Relaxed surfaces of MoSeIn23As7Te24 (Cm)

Miller indices refer to the conventional cell with roughly a = 15.2 Å, b = 17.4 Å, c = 14.5 Å, beta = 99.6°. A slab's termination, or an adsorbate's site, needn't be the most stable one. Unless it was free, the lattice is the bulk crystal's, which may come from another functional.

A (001) slab (7 As, 23 In, 1 Mo, 1 Se and 24 Te atoms, net moment 2 μB), relaxed in r2SCAN+rVV10 with the first 28 atoms held:
56
Lattice="11.5268 0 0 -1.6434 11.409 0 0 0 26.4867" pbc="T T F"
In 0.005 0.006 10.722
In 8.236 2.869 10.79
In 1.665 8.56 10.79
In 4.008 1.309 10.87
In 0.724 4.154 10.87
In 4.954 5.719 10.864
In 8.964 7.012 10.882
In 5.662 9.872 10.882
As 10.641 2.288 11.766
As 7.364 5.161 11.835
As 4.058 8.024 11.835
As 0.748 10.859 11.766
Te 8.222 9.491 12.02
Te 6.546 0.925 12.053
Te 3.254 3.756 12.074
Te -0.018 6.611 12.053
In 10.581 2.222 14.428
In 0.691 10.789 14.428
In 7.349 5.217 14.52
In 4.115 8.018 14.52
Te 8.831 0.273 15.156
Te 1.787 2.063 15.22
Te 5.585 3.238 15.217
Te 10.091 4.902 15.232
Te 2.408 5.99 15.217
Te 6.87 7.93 15.235
Te -0.989 8.78 15.156
Te 3.413 10.687 15.232
In 1.328 1.533 6.472
Te 7.869 2.701 8.039
In 9.811 4.548 7.962
Te 9.316 7.353 8.031
In 6.509 7.514 7.976
Te 1.551 8.174 8.039
Te 5.95 10.269 8.031
In 3.103 10.359 7.962
Te 4.105 1.608 8.07
Te 1.006 4.292 8.07
Te 4.762 5.497 8.086
Te 9.594 11.075 8.055
In 9.29 0.636 17.881
In 6.105 3.207 17.893
In 2.304 6.5 17.893
Mo 6.534 7.543 17.871
In -0.695 9.286 17.881
In 9.75 4.535 18.044
In 3.099 10.297 18.044
In 1.511 1.745 18.05
Se 5.047 5.826 18.584
Te 8.918 7.175 18.935
Te 5.83 9.85 18.935
Te 4.162 1.474 19.119
Te 0.866 4.33 19.119
As 8.287 2.736 19.219
As 1.526 8.592 19.219
As 9.855 11.377 19.156

A (001) slab (7 As, 23 In, 1 Mo, 1 Se and 24 Te atoms, net moment 2 μB), relaxed in r2SCAN+rVV10 with the first 20 atoms held:
56
Lattice="11.5268 0 0 -1.6434 11.409 0 0 0 28.92" pbc="T T F"
As 1.562 1.803 11.741
As 9.851 4.647 11.792
As 3.195 10.413 11.792
Te 8.997 0.284 11.876
Se 6.518 7.524 11.896
Te -1.002 8.946 11.876
Te 5.714 3.318 12.059
Te 2.469 6.129 12.059
In 1.511 1.744 14.4
In 9.757 4.583 14.449
In 3.145 10.31 14.449
In 6.438 7.432 14.617
Te 9.679 11.173 15.121
Te 4.249 1.595 15.195
Te 8.032 2.612 15.18
Te 0.973 4.433 15.195
Te 9.21 7.29 15.193
Te 1.44 8.322 15.18
Te 5.903 10.155 15.193
Te 4.719 5.447 15.256
In 4.012 1.156 7.937
In 0.572 4.136 7.937
Te 6.703 0.92 8.011
Te 10.338 2.11 8.023
Te 3.38 3.901 8.013
Te -0.046 6.766 8.011
Te 0.614 10.533 8.023
Te 6.81 5.73 8.122
Te 4.701 7.557 8.122
Te 8.292 9.572 8.489
In 6.449 0.856 10.756
In 10.658 2.305 10.773
In 7.44 5.194 10.758
In -0.072 6.505 10.756
In 4.08 8.104 10.758
In 0.762 10.878 10.773
In 3.198 3.691 10.863
Mo 8.085 9.333 10.902
In 0.1 0.116 17.878
In 8.415 2.838 17.924
In 8.822 6.837 17.889
In 1.61 8.734 17.924
In 5.509 9.706 17.889
In 3.857 1.173 18.015
In 0.611 3.985 18.015
In 4.969 5.736 18.012
Te 6.527 0.826 19.054
Te 3.23 3.729 19.122
As 7.338 5.05 19.06
Te -0.113 6.578 19.054
As 3.953 7.983 19.06
Te 8.121 9.375 19.053
As 10.635 2.212 19.172
As 0.673 10.841 19.172
In 8.711 6.531 21.189
In 5.222 9.553 21.189

A (110) slab (7 As, 23 In, 1 Mo, 1 Se and 24 Te atoms, net moment 2 μB), relaxed in r2SCAN+rVV10 with the first 21 atoms held:
56
Lattice="11.5268 0 0 -1.6957 14.3816 0 0 0 26.3051" pbc="T T F"
Te 9.627 11.664 11.445
Te 7.301 8.378 11.517
As 2.391 1.045 11.644
In 2.334 3.691 11.937
Te 5.057 4.502 11.945
In 4.764 7.292 11.945
In 9.836 14.317 12.053
Te 8.831 4.291 12.921
As -0.134 8.038 13.004
Te 6.546 1.129 13.144
In -0.185 10.68 13.308
Te 2.554 11.488 13.268
In 8.967 6.989 13.378
In 2.313 14.286 13.364
Te 6.336 11.335 14.273
As 10.641 0.658 14.456
Te 4.018 8.146 14.548
Te 1.787 4.111 14.703
In 1.483 6.896 14.732
In 10.581 3.305 14.753
In 6.54 13.994 14.898
Te 3.687 4.886 7.556
Se 6.563 8.546 7.555
In 4.418 7.356 8.317
As 5.83 1.346 8.493
Te 10.354 8.581 8.745
Te 1.38 12.107 8.715
Te 8.308 4.924 8.812
Mo 8.031 7.464 9.106
In 5.709 3.873 9.166
In 3.785 0.213 9.553
In 7.535 0.237 10.144
Te 9.995 1.423 10.236
As 3.069 8.45 10.269
Te 0.294 4.633 10.391
In 3.277 11.137 10.444
In 0.619 7.367 10.535
Te 5.91 11.9 10.46
In 6.984 3.522 14.991
As 8.061 7.673 15.778
In 8.186 10.326 16.04
Te 3.34 0.546 16.065
Te -0.67 11.12 16.091
In -1.03 13.938 16.276
In 5.626 6.927 16.566
Te 5.015 4.265 16.759
In 9.89 6.288 16.97
In 3.604 13.085 17.057
Te 9.193 3.596 17.167
As 7.244 0.395 17.263
Te 0.822 7.257 17.46
In 5.05 9.367 17.897
Te 2.673 10.748 18.023
In 7.399 13.393 18.372
Te 7.433 10.634 18.846
Te 0.012 0.03 18.939
